Relaxed surfaces of DyRhBi (P-62m)

Miller indices refer to the conventional cell with roughly a = 7.6 Å, c = 4.0 Å. A slab's termination, or an adsorbate's site, needn't be the most stable one. Unless it was free, the lattice is the bulk crystal's, which may come from another functional.

A (11-21) slab (9 Bi, 9 Dy and 9 Rh atoms), relaxed in RPBE with the first 9 atoms held:
27
Lattice="8.7153 0 0 -1.5537 8.5757 0 0 0 22.3162" pbc="T T F"
Bi 0.026 0.031 10.546
Rh 1.869 2.238 10.46
Dy 5.105 6.114 11.022
Bi 4.621 2.764 11.115
Bi 1.896 5.039 11.115
Dy 7.851 3.132 11.575
Dy 1.682 8.283 11.575
Rh 6.227 0.499 11.856
Rh -0.619 6.216 11.856
Bi 5.324 6.376 7.599
Rh 7.091 8.491 7.906
Bi 2.832 0.502 8.093
Bi -0.011 2.876 8.093
Dy 3.297 3.949 8.417
Dy 6.043 0.842 8.889
Dy -0.249 6.096 8.889
Rh 6.203 4.036 9.157
Rh 2.866 6.824 9.157
Rh 3.89 4.659 13.145
Bi 1.89 2.264 13.522
Dy 6.943 8.314 13.683
Dy 5.197 1.938 14.095
Dy 0.981 5.46 14.095
Rh 7.916 2.606 14.216
Bi 6.481 5 14.206
Bi 3.765 7.269 14.206
Rh 1.153 8.254 14.216

A (11-21) slab (9 Bi, 9 Dy and 9 Rh atoms), relaxed in RPBE with the first 14 atoms held:
27
Lattice="8.7153 0 0 -1.5537 8.5757 0 0 0 22.3162" pbc="T T F"
Bi 5.324 6.376 6.349
Rh 7.091 8.491 6.656
Bi 2.832 0.502 6.843
Bi -0.011 2.876 6.843
Dy 3.297 3.949 7.167
Dy 6.043 0.842 7.639
Dy -0.249 6.096 7.639
Rh 6.203 4.036 7.907
Rh 2.866 6.824 7.907
Rh 1.869 2.238 9.21
Bi 0.026 0.031 9.296
Dy 5.105 6.114 9.772
Bi 4.621 2.764 9.865
Bi 1.896 5.039 9.865
Dy 7.826 3.165 10.232
Dy 1.719 8.265 10.232
Rh 6.26 0.48 10.647
Rh -0.644 6.245 10.647
Rh 3.886 4.653 11.891
Bi 1.867 2.235 12.228
Dy 6.924 8.291 12.447
Dy 5.178 1.934 12.836
Dy 0.98 5.44 12.836
Rh 7.884 2.575 12.885
Rh 1.128 8.217 12.885
Bi 6.479 4.978 12.952
Bi 3.743 7.262 12.952

A (11-21) slab with H added as an adsorbate (9 Bi, 9 Dy, 1 H and 9 Rh atoms), relaxed in RPBE with the first 14 atoms held:
28
Lattice="8.7153 0 0 -1.5537 8.5757 0 0 0 22.3162" pbc="T T F"
Bi 5.324 6.376 6.349
Rh 7.091 8.491 6.656
Bi 2.832 0.502 6.843
Bi -0.011 2.876 6.843
Dy 3.297 3.949 7.167
Dy 6.043 0.842 7.639
Dy -0.249 6.096 7.639
Rh 6.203 4.036 7.907
Rh 2.866 6.824 7.907
Rh 1.869 2.238 9.21
Bi 0.026 0.031 9.296
Dy 5.105 6.114 9.772
Bi 4.621 2.764 9.865
Bi 1.896 5.039 9.865
Dy 7.836 3.147 10.235
Dy 1.704 8.269 10.277
Rh 6.241 0.468 10.596
Rh -0.659 6.212 10.6
Rh 3.833 4.62 11.901
Bi 1.941 2.251 12.226
Dy 6.98 8.282 12.477
Dy 5.207 1.893 12.825
Rh 7.958 2.605 12.89
Bi 6.427 4.955 12.924
Dy 0.929 5.423 12.861
Bi 3.765 7.271 12.898
Rh 1.112 8.238 13.025
H 0.007 7.286 13.934

A (11-21) slab with H added as an adsorbate (9 Bi, 9 Dy, 1 H and 9 Rh atoms), relaxed in RPBE with the first 15 atoms held:
28
Lattice="8.7153 0 0 -1.5537 8.5757 0 0 0 22.3162" pbc="T T F"
Rh 7.916 2.606 6.85
Bi 6.481 5 6.861
Bi 3.765 7.269 6.861
Rh 1.153 8.254 6.85
Dy 5.197 1.938 6.971
Dy 0.981 5.46 6.971
Dy 6.943 8.314 7.383
Bi 1.89 2.264 7.544
Rh 3.89 4.659 7.921
Rh 6.227 0.499 9.21
Rh -0.619 6.216 9.21
Dy 7.851 3.132 9.491
Dy 1.682 8.283 9.491
Bi 4.621 2.764 9.951
Bi 1.896 5.039 9.951
Dy 5.121 6.152 10.005
Bi 0.079 0.105 10.483
Rh 1.878 2.228 10.574
Rh 2.881 6.838 11.892
Rh 6.212 4.002 11.973
Dy 6.053 0.888 12.204
Dy -0.294 6.075 12.162
Dy 3.318 3.925 12.674
Bi 2.809 0.479 12.925
Bi 0.063 2.856 12.96
H 5.392 2.983 13.148
Rh 7.075 8.489 13.127
Bi 5.304 6.406 13.459

A (11-21) slab with H added as an adsorbate (9 Bi, 9 Dy, 1 H and 9 Rh atoms), relaxed in RPBE with the first 15 atoms held:
28
Lattice="8.7153 0 0 -1.5537 8.5757 0 0 0 22.3162" pbc="T T F"
Rh 7.916 2.606 6.85
Bi 6.481 5 6.861
Bi 3.765 7.269 6.861
Rh 1.153 8.254 6.85
Dy 5.197 1.938 6.971
Dy 0.981 5.46 6.971
Dy 6.943 8.314 7.383
Bi 1.89 2.264 7.544
Rh 3.89 4.659 7.921
Rh 6.227 0.499 9.21
Rh -0.619 6.216 9.21
Dy 7.851 3.132 9.491
Dy 1.682 8.283 9.491
Bi 4.621 2.764 9.951
Bi 1.896 5.039 9.951
Dy 5.132 6.147 10.031
Bi 0.071 0.084 10.497
Rh 1.868 2.236 10.564
Rh 6.221 4.035 11.91
Rh 2.858 6.84 11.911
Dy 6.079 0.758 12.163
Dy -0.342 6.119 12.162
Dy 3.255 3.896 12.646
Bi 2.802 0.515 12.928
Bi 0.009 2.851 12.927
Rh 6.964 8.359 13.239
Bi 5.224 6.257 13.518
H 6.97 8.4 14.837

A (11-21) slab with CH3 added as an adsorbate (9 Bi, 1 C, 9 Dy, 3 H and 9 Rh atoms), relaxed in RPBE with the first 14 atoms held:
31
Lattice="8.7153 0 0 -1.5537 8.5757 0 0 0 22.3162" pbc="T T F"
Bi 5.324 6.376 6.349
Rh 7.091 8.491 6.656
Bi 2.832 0.502 6.843
Bi -0.011 2.876 6.843
Dy 3.297 3.949 7.167
Dy 6.043 0.842 7.639
Dy -0.249 6.096 7.639
Rh 6.203 4.036 7.907
Rh 2.866 6.824 7.907
Rh 1.869 2.238 9.21
Bi 0.026 0.031 9.296
Dy 5.105 6.114 9.772
Bi 4.621 2.764 9.865
Bi 1.896 5.039 9.865
Dy 1.705 8.277 10.237
Dy 7.826 3.136 10.286
Rh 6.23 0.465 10.595
Rh -0.664 6.21 10.616
Rh 3.864 4.606 11.9
Bi 1.845 2.313 12.215
Dy 6.939 8.346 12.444
Dy 0.968 5.51 12.83
Dy 5.179 1.912 12.881
Bi 6.506 5.002 12.858
Bi 3.766 7.236 12.905
Rh 1.166 8.309 12.912
Rh 7.934 2.478 13.193
C 6.662 2.055 14.955
H 6.289 1.033 15.173
H 5.845 2.769 15.215
H 7.443 2.249 15.706

A (11-21) slab with CH3 added as an adsorbate (9 Bi, 1 C, 9 Dy, 3 H and 9 Rh atoms), relaxed in RPBE with the first 14 atoms held:
31
Lattice="8.7153 0 0 -1.5537 8.5757 0 0 0 22.3162" pbc="T T F"
Bi 5.324 6.376 6.349
Rh 7.091 8.491 6.656
Bi 2.832 0.502 6.843
Bi -0.011 2.876 6.843
Dy 3.297 3.949 7.167
Dy 6.043 0.842 7.639
Dy -0.249 6.096 7.639
Rh 6.203 4.036 7.907
Rh 2.866 6.824 7.907
Rh 1.869 2.238 9.21
Bi 0.026 0.031 9.296
Dy 5.105 6.114 9.772
Bi 4.621 2.764 9.865
Bi 1.896 5.039 9.865
Dy 7.84 3.14 10.226
Dy 1.707 8.269 10.285
Rh 6.254 0.476 10.598
Rh -0.672 6.188 10.591
Rh 3.82 4.618 11.9
Bi 1.936 2.265 12.211
Dy 7.022 8.283 12.512
Dy 5.196 1.877 12.822
Rh 7.947 2.573 12.873
Bi 6.429 4.934 12.879
Dy 0.932 5.501 12.873
Bi 3.789 7.27 12.882
Rh 1.123 8.269 13.072
C -0.028 7.328 14.734
H -1.114 7.514 14.91
H 0.065 6.274 15.099
H 0.492 7.928 15.503

A (11-21) slab with CH3 added as an adsorbate (9 Bi, 1 C, 9 Dy, 3 H and 9 Rh atoms), relaxed in RPBE with the first 15 atoms held:
31
Lattice="8.7153 0 0 -1.5537 8.5757 0 0 0 22.3162" pbc="T T F"
Rh 7.916 2.606 6.85
Bi 6.481 5 6.861
Bi 3.765 7.269 6.861
Rh 1.153 8.254 6.85
Dy 5.197 1.938 6.971
Dy 0.981 5.46 6.971
Dy 6.943 8.314 7.383
Bi 1.89 2.264 7.544
Rh 3.89 4.659 7.921
Rh 6.227 0.499 9.21
Rh -0.619 6.216 9.21
Dy 7.851 3.132 9.491
Dy 1.682 8.283 9.491
Bi 4.621 2.764 9.951
Bi 1.896 5.039 9.951
Dy 5.131 6.145 10.015
Bi 0.069 0.083 10.528
Rh 1.867 2.236 10.559
Rh 6.228 4.038 11.901
Rh 2.861 6.848 11.902
Dy 6.101 0.761 12.159
Dy -0.341 6.14 12.159
Dy 3.248 3.889 12.64
Bi 2.831 0.526 12.905
Bi 0.014 2.88 12.904
Rh 6.966 8.35 13.312
Bi 5.211 6.239 13.484
C 7.042 8.454 15.418
H 0.533 0.722 15.688
H -1.259 7.527 15.844
H 7.597 0.042 15.852
